Relaxed point defects in K2TaVN4 (Pbca)

Each is one defect in a periodic cell, named by the atoms that it adds and removes. Nearby atoms may have rearranged, and its site needn't be the most stable one. Unless it was free, the lattice is the bulk crystal's, which may come from another functional.

One interstitial N atom (K32N65Ta16V16, charge +3), loosely relaxed in r2SCAN:
129
Lattice="11.5772 0 0 0 11.6415 0 0 0 16.114" pbc="T T T"
N 7.848 2.687 0.603
N 2.088 2.772 0.594
N 6.572 8.516 0.632
N 0.808 8.585 0.641
K 1.384 0.075 0.67
Ta 3.975 2.761 0.949
Ta 9.724 2.752 0.966
Ta 4.69 8.573 1.005
Ta 10.505 8.612 1.028
K 1.456 5.838 1.097
K 7.212 11.612 1.145
K 7.289 5.774 1.194
N 10.248 0.931 1.509
N 4.414 0.956 1.587
N 4.107 6.868 1.667
N 10.018 6.861 1.665
N 4.335 4.024 2.358
N 10.041 4.006 2.396
N 4.365 9.851 2.477
N 10.158 9.873 2.509
V 10.102 11.573 2.936
K 1.022 3.141 3.043
V 4.373 5.696 3.016
V 10.165 5.686 3.024
V 4.357 11.529 2.969
K 6.8 2.83 3.159
K 1.917 8.422 3.183
K 7.714 8.503 3.161
N 1.396 0.375 3.29
N 5.954 5.992 3.819
N 2.591 0.211 3.898
N 8.683 0.329 3.926
N 0.175 5.887 3.876
N 0.237 0.289 3.979
N 5.641 0.254 4.136
N 3.061 5.896 4.245
N 8.854 5.99 4.214
K 3.955 2.875 4.886
K 9.665 2.904 4.938
K 10.576 8.39 4.901
K 4.869 8.488 4.924
V 7.266 5.723 5.031
V 7.238 11.584 5.013
V 1.491 5.611 5.077
V 1.452 11.431 5.367
N 7.318 9.904 5.587
N 1.443 3.903 5.669
N 7.179 4.049 5.674
N 1.392 9.767 5.727
N 7.339 1.003 6.423
N 7.059 6.895 6.379
N 1.28 6.745 6.47
N 1.603 0.845 6.706
K 4.403 5.767 6.878
K 10.131 5.768 6.892
Ta 7.624 8.618 7.027
K 4.488 11.605 6.983
K 9.977 11.62 6.979
Ta 6.839 2.771 7.074
Ta 1.088 2.723 7.15
Ta 1.805 8.452 7.165
N 4.948 2.728 7.44
N 9.509 8.53 7.434
N 10.784 2.698 7.472
N 3.692 8.472 7.468
N 6.608 9.023 8.613
N 7.849 3.134 8.666
N 2.063 3.174 8.728
N 0.825 8.832 8.762
Ta 3.978 3.112 9.079
Ta 9.738 3.093 9.075
Ta 4.731 8.905 9.064
Ta 10.477 8.881 9.081
K 7.212 5.914 9.27
K 7.259 0.097 9.374
K 1.36 5.832 9.365
K 1.49 11.611 9.409
N 4.545 4.832 9.702
N 10.245 4.834 9.681
N 4.195 10.642 9.674
N 9.989 10.65 9.652
N 4.344 1.819 10.453
N 10.03 1.824 10.486
N 10.058 7.638 10.483
N 4.475 7.653 10.496
V 4.374 0.134 11.067
V 10.131 0.126 11.063
V 10.044 5.949 11.087
V 4.33 5.965 11.091
K 6.744 3.139 11.237
K 7.67 8.902 11.228
K 0.908 3.054 11.26
K 1.992 8.864 11.287
N 8.488 5.619 11.921
N 2.723 5.709 11.861
N 0.123 11.497 11.889
N 5.915 11.462 11.943
N 11.396 5.668 12.237
N 8.807 11.424 12.226
N 3.017 11.514 12.205
N 5.601 5.655 12.32
K 3.801 3.101 12.922
K 9.625 3.131 12.947
K 10.61 8.908 12.948
K 4.861 8.908 12.966
V 1.454 0.112 13.054
V 7.262 0.117 13.089
V 1.403 5.937 13.054
V 7.19 5.947 13.114
N 7.229 1.809 13.687
N 1.465 7.58 13.748
N 7.301 7.633 13.727
N 1.366 1.754 13.773
N 1.638 4.786 14.413
N 1.267 10.544 14.363
N 7.397 4.822 14.508
N 7.075 10.642 14.499
K 4.387 0.062 14.775
K 10.119 0.073 14.769
K 4.293 5.869 14.885
K 10.08 5.924 14.865
Ta 1.056 3.108 15.1
Ta 6.863 3.078 15.087
Ta 1.816 8.874 15.113
Ta 7.598 8.908 15.135
N 4.959 3.1 15.455
N 10.738 3.187 15.509
N 3.711 8.969 15.509
N 9.49 8.993 15.557

One interstitial N atom (K32N65Ta16V16, charge -1), loosely relaxed in r2SCAN:
129
Lattice="11.5772 0 0 0 11.6415 0 0 0 16.114" pbc="T T T"
N 2.163 1.996 0.526
N 7.9 2.685 0.571
N 6.574 8.547 0.608
N 0.746 8.603 0.65
N 2.117 3.528 0.826
Ta 9.789 2.749 0.981
Ta 4.016 2.806 0.985
Ta 4.673 8.607 0.979
Ta 10.42 8.595 0.988
K 7.232 5.741 1.218
K 7.214 11.57 1.207
K 1.434 5.958 1.261
K 1.339 11.324 1.413
N 9.921 6.847 1.627
N 10.296 1.028 1.672
N 4.153 6.89 1.662
N 4.656 1.122 1.791
N 10.099 4.037 2.387
N 4.584 4.092 2.369
N 4.307 9.91 2.354
N 10.027 9.859 2.392
V 4.433 5.729 3.023
V 10.159 5.715 3.015
V 10.045 11.532 3.045
K 0.951 2.625 3.083
V 4.314 11.571 3.058
K 6.802 2.632 3.158
K 1.984 8.471 3.201
K 7.691 8.488 3.159
N 2.73 0.255 3.89
N 8.502 0.272 3.884
N 0.147 6.056 3.853
N 5.951 6.152 3.917
N 11.406 0.065 4.216
N 3.044 5.858 4.18
N 8.841 5.966 4.21
N 5.619 0.066 4.302
K 3.814 2.833 4.819
K 9.647 2.803 4.88
K 10.648 8.615 4.873
K 4.872 8.681 4.887
V 1.467 5.661 5.018
V 7.267 5.704 5.051
V 1.418 11.507 5.054
V 7.213 11.505 5.08
N 1.306 3.97 5.604
N 7.131 3.99 5.59
N 1.569 9.808 5.635
N 7.39 9.798 5.621
N 1.356 6.795 6.428
N 1.529 0.972 6.477
N 7.342 0.983 6.491
N 7.16 6.786 6.493
K 4.267 0.01 6.846
K 4.393 5.798 6.787
K 10.184 5.802 6.813
K 10.081 11.619 6.834
Ta 6.81 2.753 7.041
Ta 1.022 2.734 7.063
Ta 1.87 8.54 7.063
Ta 7.68 8.553 7.062
N 4.911 2.733 7.411
N 3.765 8.492 7.444
N 9.574 8.518 7.443
N 10.707 2.698 7.451
N 7.799 3.178 8.646
N 2.029 3.157 8.666
N 0.874 8.929 8.684
N 6.669 8.99 8.652
Ta 3.928 3.121 9.036
Ta 9.69 3.12 9.043
Ta 4.776 8.928 9.039
Ta 10.55 8.929 9.062
K 1.504 0.025 9.283
K 7.295 0.065 9.27
K 1.362 5.856 9.269
K 7.172 5.888 9.271
N 10.21 4.878 9.626
N 4.233 10.677 9.625
N 10.023 10.69 9.644
N 4.466 4.865 9.658
N 4.253 1.847 10.453
N 9.97 1.868 10.487
N 4.512 7.687 10.493
N 10.187 7.683 10.492
V 4.381 0.15 11.041
V 10.145 0.168 11.063
V 4.312 5.991 11.064
V 10.05 5.977 11.052
K 0.905 3.033 11.249
K 6.719 3.081 11.213
K 7.726 8.887 11.225
K 1.992 8.835 11.252
N 2.692 5.801 11.805
N 0.16 11.598 11.845
N 8.458 5.714 11.874
N 5.972 11.539 11.853
N 11.356 5.604 12.21
N 3.075 11.417 12.21
N 5.568 5.59 12.297
N 8.853 11.415 12.266
K 3.83 3.165 12.909
K 10.623 8.994 12.932
K 9.664 3.18 12.962
V 1.37 5.926 13.028
K 4.822 9.028 12.962
V 1.504 0.127 13.052
V 7.275 0.134 13.071
V 7.153 5.951 13.088
N 1.509 1.758 13.717
N 7.262 1.829 13.668
N 7.192 7.639 13.701
N 1.365 7.563 13.787
N 1.644 4.706 14.27
N 1.23 10.589 14.392
N 7.44 4.825 14.473
N 7.001 10.652 14.458
K 10.207 0.095 14.88
K 4.215 5.87 14.929
K 10.137 5.893 14.888
K 4.215 0.134 14.972
Ta 6.894 3.082 15.084
Ta 1.751 8.894 15.123
Ta 7.557 8.919 15.099
Ta 1.165 3.038 15.19
N 4.991 3.106 15.464
N 10.833 3.079 15.497
N 3.654 8.939 15.479
N 9.457 8.966 15.464

One interstitial N atom (K32N65Ta16V16, charge -3), loosely relaxed in r2SCAN:
129
Lattice="11.5772 0 0 0 11.6415 0 0 0 16.114" pbc="T T T"
N 8.103 2.662 0.43
N 11.435 1.631 0.492
N 2.325 3.152 0.571
N 0.751 8.554 0.596
N 6.591 8.556 0.653
Ta 10.425 8.719 0.927
Ta 4.142 2.835 0.977
Ta 9.986 2.888 0.981
K 1.207 5.737 1.014
Ta 4.685 8.551 1.001
K 7.437 5.77 1.192
K 7.357 11.612 1.259
K 1.469 11.348 1.37
N 4.412 1.004 1.592
N 4.14 6.814 1.641
N 10.099 10.33 1.888
N 9.889 7.187 1.968
N 4.709 4.037 2.402
N 10.239 4.298 2.39
N 4.273 9.83 2.383
N 9.63 1.521 2.626
V 4.491 5.696 3.021
V 4.364 11.525 2.99
K 1.024 2.554 3.059
K 7.023 2.614 3.113
K 1.909 8.292 3.099
V 10.216 5.866 3.161
K 7.686 8.575 3.246
V 10.03 11.615 3.205
N 6.007 6.185 3.882
N 5.857 0.113 3.981
N 2.918 0.234 4.005
N 0.227 6.154 3.994
N 0.032 0.025 4.161
N 3.126 5.792 4.216
N 8.723 11.083 4.341
N 8.878 5.934 4.402
K 3.918 2.816 4.823
K 10.611 8.793 4.807
K 9.756 3.069 4.897
K 4.628 8.547 4.861
V 1.545 5.611 5.074
V 7.255 5.686 5.1
V 7.171 11.326 5.146
V 1.526 11.438 5.067
N 1.331 3.889 5.573
N 7.071 3.953 5.579
N 1.657 9.688 5.564
N 6.793 9.739 5.894
N 7.339 0.939 6.446
N 1.552 0.88 6.529
N 1.496 6.681 6.542
N 7.08 6.707 6.586
K 10.111 0.024 6.792
K 4.354 11.512 6.81
K 4.397 5.796 6.854
K 10.234 5.914 6.877
Ta 6.817 2.689 7.023
Ta 1.061 2.67 7.055
Ta 1.883 8.502 7.062
Ta 7.501 8.494 7.171
N 4.923 2.616 7.418
N 9.441 8.615 7.371
N 10.752 2.673 7.478
N 3.755 8.52 7.531
N 7.821 3.07 8.637
N 0.792 8.991 8.586
N 2.056 3.13 8.653
N 6.626 8.814 8.868
Ta 3.957 3.094 9.024
Ta 10.475 8.989 8.976
Ta 9.707 3.088 9.057
Ta 4.709 8.88 9.174
K 1.55 0.007 9.262
K 7.236 0.004 9.274
K 1.362 5.818 9.288
K 7.188 5.798 9.32
N 4.529 4.857 9.55
N 10.131 4.888 9.582
N 9.956 10.752 9.565
N 4.203 10.644 9.784
N 10.22 7.734 10.414
N 4.297 1.876 10.478
N 10.031 1.887 10.545
N 4.285 7.628 10.563
V 10.16 0.149 11.027
V 4.288 5.874 11.031
V 10.064 6.02 10.998
V 4.377 0.204 11.135
K 6.74 3.052 11.229
K 1.832 8.814 11.247
K 0.985 2.987 11.261
K 7.79 8.853 11.3
N 0.194 11.446 11.74
N 2.735 5.496 11.762
N 8.5 5.858 11.889
N 5.975 11.579 11.925
N 11.385 5.618 12.101
N 5.604 5.525 12.231
N 8.888 11.335 12.226
N 3.077 0.019 12.348
K 4.743 9.014 12.922
K 10.672 9.003 12.906
K 9.835 3.282 13.035
V 1.414 5.777 13.006
V 1.392 0.117 13.069
V 7.351 0.134 13.072
K 3.663 3.004 13.077
V 7.13 5.968 13.067
N 7.439 1.835 13.592
N 7.029 7.654 13.705
N 1.056 1.674 13.813
N 1.519 7.431 13.812
N 1.576 4.538 14.147
N 1.206 10.457 14.295
N 7.469 4.868 14.44
N 7.082 10.696 14.504
K 10.07 6.198 14.581
K 4.403 0.054 14.94
K 4.209 5.792 14.892
K 10.139 11.608 14.941
Ta 7.031 3.076 15.025
Ta 1.799 8.816 15.099
Ta 7.514 8.904 15.094
Ta 0.817 2.864 15.43
N 5.146 3.039 15.444
N 9.416 8.799 15.371
N 3.698 8.944 15.499
N 10.834 3.996 15.687

One interstitial N atom (K32N65Ta16V16, charge +2, atomic moments summing to 0.7 μB), loosely relaxed in r2SCAN:
129
Lattice="11.5772 0 0 0 11.6415 0 0 0 16.114" pbc="T T T"
K 1.399 0.114 0.63
N 7.855 2.669 0.586
N 0.791 8.509 0.602
N 6.572 8.549 0.634
N 2.094 2.839 0.655
Ta 9.732 2.735 0.968
Ta 3.991 2.786 0.981
Ta 4.686 8.598 0.999
Ta 10.493 8.572 1.009
K 1.476 5.808 1.212
K 7.267 5.781 1.19
K 7.218 11.595 1.191
N 10.247 0.931 1.528
N 4.44 0.991 1.607
N 4.131 6.878 1.645
N 9.979 6.838 1.667
N 10.033 3.983 2.407
N 4.418 4.054 2.366
N 10.162 9.844 2.469
N 4.354 9.875 2.454
V 10.129 11.535 2.948
V 4.396 5.729 3.013
V 10.154 5.667 3.03
V 4.335 11.545 2.991
K 6.814 2.795 3.148
K 0.973 2.917 3.129
K 7.721 8.498 3.167
K 1.898 8.571 3.163
N 1.397 11.637 3.228
N 5.96 6.073 3.835
N 2.603 0.279 3.891
N 8.698 0.272 3.945
N 0.161 5.881 3.871
N 0.234 0.278 3.957
N 5.648 0.233 4.147
N 3.058 5.921 4.208
N 8.852 5.963 4.234
K 3.926 2.853 4.867
K 9.629 2.872 4.941
K 10.601 8.432 4.898
K 4.85 8.536 4.912
V 7.257 5.724 5.04
V 7.243 11.564 5.023
V 1.497 5.624 5.055
V 1.461 11.468 5.351
N 7.109 4.038 5.647
N 7.304 9.884 5.606
N 1.466 3.928 5.669
N 1.426 9.773 5.727
N 7.354 1.003 6.425
N 7.079 6.872 6.415
N 1.3 6.752 6.452
N 1.562 0.894 6.715
K 4.388 5.761 6.862
K 10.155 5.793 6.866
Ta 7.626 8.607 7.045
K 4.455 11.586 6.96
K 10.032 11.635 6.958
Ta 1.077 2.754 7.149
Ta 6.812 2.762 7.059
Ta 1.822 8.468 7.138
N 4.925 2.689 7.446
N 9.513 8.541 7.443
N 10.762 2.752 7.46
N 3.714 8.476 7.464
N 7.826 3.156 8.643
N 6.62 9.014 8.639
N 2.052 3.195 8.739
N 0.833 8.834 8.744
Ta 3.964 3.105 9.081
Ta 9.715 3.122 9.058
Ta 4.735 8.901 9.065
Ta 10.497 8.891 9.082
K 1.345 5.847 9.349
K 7.211 5.915 9.268
K 7.27 0.093 9.358
K 1.492 11.617 9.386
N 4.565 4.822 9.693
N 10.21 4.868 9.669
N 4.19 10.637 9.68
N 10.032 10.667 9.661
N 4.309 1.815 10.47
N 10 1.848 10.471
N 4.459 7.643 10.493
N 10.094 7.66 10.506
V 4.37 0.127 11.074
V 10.137 0.16 11.062
V 4.326 5.951 11.081
V 10.042 5.965 11.091
K 6.734 3.141 11.219
K 7.685 8.902 11.238
K 0.909 3.012 11.278
K 1.991 8.869 11.262
N 2.713 5.663 11.83
N 8.479 5.657 11.924
N 5.925 11.461 11.928
N 0.135 11.6 11.898
N 11.388 5.639 12.238
N 8.817 11.442 12.227
N 3.03 11.473 12.23
N 5.587 5.636 12.322
K 3.814 3.11 12.934
K 10.627 8.945 12.947
K 9.619 3.151 12.95
V 1.406 5.923 13.032
K 4.836 8.919 12.96
V 1.47 0.11 13.078
V 7.264 0.13 13.08
V 7.172 5.953 13.118
N 7.208 1.826 13.668
N 1.5 7.577 13.7
N 7.247 7.642 13.726
N 1.453 1.727 13.859
N 1.212 10.513 14.349
N 1.645 4.788 14.403
N 7.404 4.83 14.511
N 7.089 10.663 14.497
K 4.406 0.086 14.804
K 10.108 0.071 14.795
K 4.281 5.885 14.902
K 10.096 5.913 14.872
Ta 1.083 3.119 15.137
Ta 6.86 3.084 15.087
Ta 1.806 8.852 15.096
Ta 7.585 8.914 15.129
N 4.96 3.117 15.468
N 10.757 3.17 15.511
N 3.695 8.995 15.506
N 9.481 8.957 15.532

One interstitial N atom (K32N65Ta16V16, charge -2, atomic moments summing to 0.8 μB), relaxed in r2SCAN:
129
Lattice="11.5772 0 0 0 11.6415 0 0 0 16.114" pbc="T T T"
N 11.315 1.688 0.335
N 7.955 2.729 0.553
N 2.285 3.002 0.637
N 0.771 8.53 0.602
N 6.601 8.547 0.647
Ta 10.446 8.754 0.914
Ta 4.137 2.799 0.995
Ta 9.858 2.898 1.002
Ta 4.697 8.547 1.003
K 1.376 5.719 1.131
K 7.354 11.607 1.229
K 7.384 5.774 1.252
K 1.458 11.467 1.289
N 4.51 0.984 1.589
N 4.156 6.801 1.629
N 10.136 10.388 1.849
N 9.856 7.286 2.004
N 10.221 4.401 2.22
N 4.655 4.023 2.415
N 4.297 9.815 2.396
N 9.741 1.572 2.568
V 4.477 5.692 3.023
V 4.375 11.512 2.99
K 0.949 2.595 3.069
V 10.197 5.918 3.119
K 1.918 8.376 3.119
K 6.961 2.559 3.17
K 7.673 8.606 3.247
V 10.054 11.63 3.177
N 5.994 6.16 3.891
N 5.825 0.085 4.041
N 2.902 0.241 3.963
N 0.209 6.162 3.953
N 0.027 0.003 4.144
N 3.102 5.817 4.2
N 8.708 11.17 4.285
N 8.877 5.92 4.366
K 3.88 2.807 4.841
K 10.613 8.797 4.825
K 9.752 3.109 4.855
K 4.68 8.542 4.88
V 1.523 5.638 5.054
V 7.259 5.675 5.094
V 1.533 11.45 5.052
V 7.177 11.335 5.164
N 1.311 3.919 5.558
N 7.095 3.948 5.585
N 1.673 9.72 5.59
N 6.873 9.732 5.903
N 1.553 0.917 6.492
N 7.331 0.941 6.467
N 1.465 6.7 6.52
N 7.097 6.695 6.576
K 10.117 0.021 6.793
K 4.393 5.76 6.85
K 4.352 11.522 6.825
K 10.231 5.888 6.875
Ta 1.042 2.695 7.036
Ta 6.817 2.699 7.038
Ta 1.898 8.501 7.065
Ta 7.535 8.468 7.184
N 4.921 2.647 7.43
N 10.729 2.69 7.441
N 9.472 8.583 7.39
N 3.773 8.472 7.522
N 2.03 3.138 8.644
N 0.825 8.973 8.607
N 7.819 3.097 8.651
N 6.639 8.768 8.874
Ta 3.925 3.083 9.031
Ta 9.711 3.093 9.042
Ta 10.507 8.957 8.991
Ta 4.723 8.842 9.162
K 1.538 0.02 9.26
K 1.387 5.84 9.318
K 7.266 11.618 9.263
K 7.162 5.793 9.352
N 4.468 4.839 9.604
N 10.182 4.863 9.634
N 9.995 10.71 9.598
N 4.244 10.628 9.721
N 10.238 7.704 10.432
N 4.238 1.838 10.472
N 10.048 1.858 10.492
N 4.261 7.611 10.571
V 10.172 0.147 11.034
V 10.085 6.007 11.036
V 4.382 0.157 11.093
V 4.261 5.872 11.075
K 6.696 3.01 11.226
K 1.862 8.856 11.244
K 0.959 3.011 11.264
K 7.812 8.862 11.305
N 0.192 11.498 11.811
N 2.727 5.485 11.882
N 8.512 5.831 11.901
N 5.977 11.582 11.903
N 5.611 5.526 12.224
N 11.397 5.634 12.181
N 8.876 11.383 12.217
N 3.09 11.496 12.296
K 9.696 3.246 12.918
K 4.766 9.006 12.928
K 10.695 8.967 12.911
K 3.719 3.037 13.04
V 1.467 0.093 13.076
V 7.332 0.137 13.073
V 1.397 5.819 13.089
V 7.138 5.961 13.071
N 7.376 1.82 13.661
N 7.043 7.645 13.698
N 1.331 1.702 13.803
N 1.516 7.5 13.767
N 1.518 4.648 14.364
N 1.227 10.498 14.356
N 7.442 4.872 14.458
N 7.084 10.664 14.478
K 10.09 6.092 14.719
K 10.123 11.611 14.829
K 4.408 0.061 14.92
K 4.271 5.83 14.874
Ta 6.974 3.097 15.069
Ta 1.814 8.834 15.112
Ta 7.528 8.886 15.091
Ta 0.929 2.897 15.317
N 5.083 3.088 15.441
N 10.67 3.66 15.417
N 9.438 8.789 15.361
N 3.711 8.943 15.501

One interstitial K atom (K33N64Ta16V16, charge +1), relaxed in r2SCAN:
129
Lattice="11.5772 0 0 0 11.6415 0 0 0 16.114" pbc="T T T"
K 1.403 6.329 0.419
N 6.49 8.357 0.545
N 2.173 2.63 0.604
N 0.685 8.898 0.643
N 7.996 2.787 0.715
Ta 4.059 2.717 1.027
Ta 4.63 8.569 1.015
Ta 10.369 8.634 0.975
Ta 9.897 2.777 1.069
K 7.183 11.545 1.193
K 1.503 11.576 1.22
K 7.38 5.742 1.295
N 10.403 1.032 1.731
N 10.147 6.844 1.665
N 3.923 6.876 1.652
N 4.538 1.016 1.782
N 9.709 9.886 2.283
N 4.316 4.079 2.388
N 10.38 4.045 2.462
K 1.559 4.506 2.459
N 4.515 9.808 2.482
V 4.345 5.774 3.033
V 9.983 11.485 3.029
V 10.248 5.739 3.089
V 4.322 11.47 3.127
K 6.723 2.65 3.165
K 1.904 8.467 3.179
K 7.499 8.568 3.179
K 0.826 2.061 3.43
N 5.927 6.159 3.779
N 8.489 0.363 3.89
N 2.699 11.633 3.92
N 8.794 5.887 4.132
N 0.119 6.144 4.097
N 11.361 11.369 4.199
N 3.051 5.945 4.294
N 5.589 0.151 4.351
K 10.53 8.653 4.836
K 3.885 2.763 4.884
K 9.515 2.883 4.901
V 7.212 5.721 4.98
K 4.814 8.616 5.007
V 1.362 11.272 5.083
V 7.218 11.58 5.104
V 1.489 5.666 5.197
N 1.356 3.899 5.538
N 7.004 4.043 5.58
N 1.526 9.618 5.716
N 7.42 9.891 5.668
N 1.393 0.893 6.389
N 7.117 6.861 6.366
N 7.388 1.059 6.498
N 1.424 6.606 6.708
K 10.149 5.788 6.823
K 4.433 5.779 6.88
K 4.235 11.621 6.884
K 10.064 11.608 6.858
Ta 1.002 2.679 7.023
Ta 6.795 2.805 7.057
Ta 7.691 8.573 7.052
Ta 1.867 8.428 7.194
N 10.693 2.73 7.418
N 9.577 8.464 7.449
N 4.915 2.698 7.461
N 3.757 8.48 7.549
N 2.018 3.019 8.636
N 7.802 3.308 8.623
N 6.693 8.966 8.656
N 0.866 8.887 8.778
Ta 9.681 3.131 9.026
Ta 3.901 3.091 9.06
Ta 4.818 8.922 9.102
Ta 10.533 8.877 9.083
K 7.28 0.062 9.26
K 7.189 5.931 9.349
K 1.528 11.622 9.256
K 1.397 5.771 9.399
N 10.293 4.82 9.71
N 4.321 4.881 9.653
N 9.998 10.636 9.654
N 4.305 10.68 9.688
N 9.859 1.818 10.43
N 4.261 1.857 10.5
N 10.153 7.637 10.514
N 4.603 7.673 10.56
V 10.123 0.147 11.03
V 4.402 0.171 11.089
V 10.111 5.946 11.105
V 4.344 5.977 11.083
K 0.869 3.02 11.181
K 6.798 2.954 11.245
K 7.714 8.883 11.248
K 2.013 8.82 11.287
N 0.188 0.032 11.759
N 8.549 5.64 11.943
N 2.767 5.882 11.949
N 5.978 11.618 11.947
N 5.644 5.446 12.214
N 3.072 11.418 12.237
N 11.455 5.634 12.274
N 8.888 11.36 12.28
K 3.893 3.191 12.948
K 10.618 8.998 12.927
V 1.482 0.185 12.987
K 9.713 3.088 12.959
K 4.781 9.036 13.004
V 7.336 0.094 13.124
V 7.171 5.871 13.068
V 1.428 5.97 13.126
N 7.106 7.569 13.644
N 1.493 1.847 13.65
N 7.413 1.745 13.829
N 1.38 7.596 13.927
N 1.125 10.705 14.336
N 1.735 4.763 14.431
N 7.412 4.797 14.5
N 7.027 10.569 14.469
K 4.401 0.162 14.824
K 10.019 5.88 14.815
K 4.478 5.858 14.914
K 10.116 0.056 14.966
Ta 1.165 3.052 15.106
Ta 7.506 8.801 15.069
Ta 1.72 9.08 15.127
Ta 6.99 3.052 15.183
N 9.406 8.774 15.422
N 5.087 3.027 15.533
N 10.858 3.131 15.535
N 3.601 9.149 15.591

One interstitial Ta atom (K32N64Ta17V16, charge +5), loosely relaxed in r2SCAN:
129
Lattice="11.5772 0 0 0 11.6415 0 0 0 16.114" pbc="T T T"
K 0.158 5.813 0.142
N 8.006 2.551 0.515
N 6.413 8.327 0.624
N 0.682 8.63 0.634
Ta 9.847 2.78 1.017
Ta 4.241 3.098 1.045
N 2.342 3.92 0.965
K 7.561 5.702 0.982
Ta 4.542 8.459 0.976
Ta 10.361 8.675 0.993
K 1.4 11.469 1.008
K 7.157 11.487 1.241
N 10.518 1.186 1.826
N 4.281 1.393 1.856
N 9.925 6.988 1.86
N 3.78 6.839 1.986
N 4.219 10.032 2.017
N 5.287 4.345 2.144
Ta 2.385 5.457 2.268
N 9.986 10.02 2.289
N 9.978 4.191 2.363
V 4.215 11.575 2.958
V 10.312 5.763 3.057
K 7.699 8.578 3.116
V 10.086 11.615 3.09
K 1.039 2.382 3.203
K 7.024 2.59 3.194
V 4.865 5.702 3.152
N 0.749 5.895 3.215
K 1.753 8.868 3.162
N 2.682 0.014 3.862
N 8.511 0.306 3.875
N 3.201 5.09 3.99
N 6.16 6.396 4.025
N 5.595 0 4.087
N 11.377 11.631 4.343
N 9.26 6.029 4.477
K 3.87 2.5 4.862
K 9.733 2.862 4.948
V 1.534 5.466 4.945
K 10.518 8.793 4.909
K 4.777 8.902 4.854
V 7.168 11.506 4.997
V 1.408 11.448 5.131
V 7.565 5.8 5.173
N 0.965 3.982 5.597
N 7.26 4.116 5.585
N 7.363 9.829 5.599
N 1.528 9.804 5.804
N 1.608 6.72 6.132
N 1.677 1.033 6.409
N 7.185 1.022 6.361
N 7.406 6.788 6.608
K 4.581 5.826 6.84
K 9.954 11.583 6.859
K 4.359 0.005 6.995
Ta 6.793 2.802 6.984
Ta 0.973 2.677 7.102
K 10.364 5.997 7.091
Ta 1.949 8.44 7.074
Ta 7.708 8.667 7.108
N 4.906 2.891 7.317
N 3.816 8.47 7.452
N 9.561 8.826 7.541
N 10.719 2.449 7.556
N 2.008 3.136 8.645
N 7.763 3.09 8.606
N 6.646 9.142 8.638
N 0.924 8.612 8.689
Ta 3.921 3.146 8.971
Ta 9.632 3.023 9.061
Ta 4.784 8.935 9.083
Ta 10.647 8.925 9.152
K 1.482 0.008 9.286
K 7.132 5.805 9.284
K 7.323 0.114 9.397
K 1.392 5.797 9.357
N 10.162 4.805 9.541
N 4.341 4.898 9.623
N 4.086 10.591 9.765
N 10.503 10.648 9.995
N 4.359 1.814 10.293
N 10.138 7.594 10.442
N 4.694 7.648 10.511
N 9.781 1.827 10.558
V 4.31 0.194 11.048
V 10.023 5.887 10.955
V 4.331 5.985 11.049
K 0.94 2.915 11.23
K 6.81 2.95 11.24
K 7.664 8.726 11.224
V 10.146 0.23 11.276
K 2.016 8.848 11.324
N 8.458 5.663 11.829
N 2.704 5.993 11.835
N 5.854 11.548 11.928
N 11.395 5.471 12.06
N 2.91 0.129 12.205
N 5.556 5.401 12.239
N 8.757 11.258 12.25
N 11.563 0.474 12.389
K 3.905 2.953 12.876
V 1.332 5.772 12.94
K 4.775 9.047 12.939
K 10.602 9.109 12.857
V 7.109 5.816 13.018
V 7.215 0.013 13.088
K 9.796 3.162 13.067
V 1.501 0.183 13.308
N 7.332 1.689 13.71
N 7.118 7.487 13.721
N 1.686 4.326 13.983
N 1.1 7.202 14.014
N 1.319 10.246 14.113
K 9.806 6.323 14.218
N 7.481 4.678 14.375
N 6.894 10.517 14.471
N 1.802 1.391 14.683
K 4.215 5.819 14.691
K 10.006 0.095 14.918
K 4.352 0.047 15.069
Ta 6.946 2.969 15.056
Ta 1.702 8.661 15.094
Ta 7.419 8.786 15.106
N 5.014 3.002 15.448
Ta 1.332 3.097 15.352
N 3.618 8.579 15.434
N 9.325 8.846 15.486
N 11.011 3.189 15.644
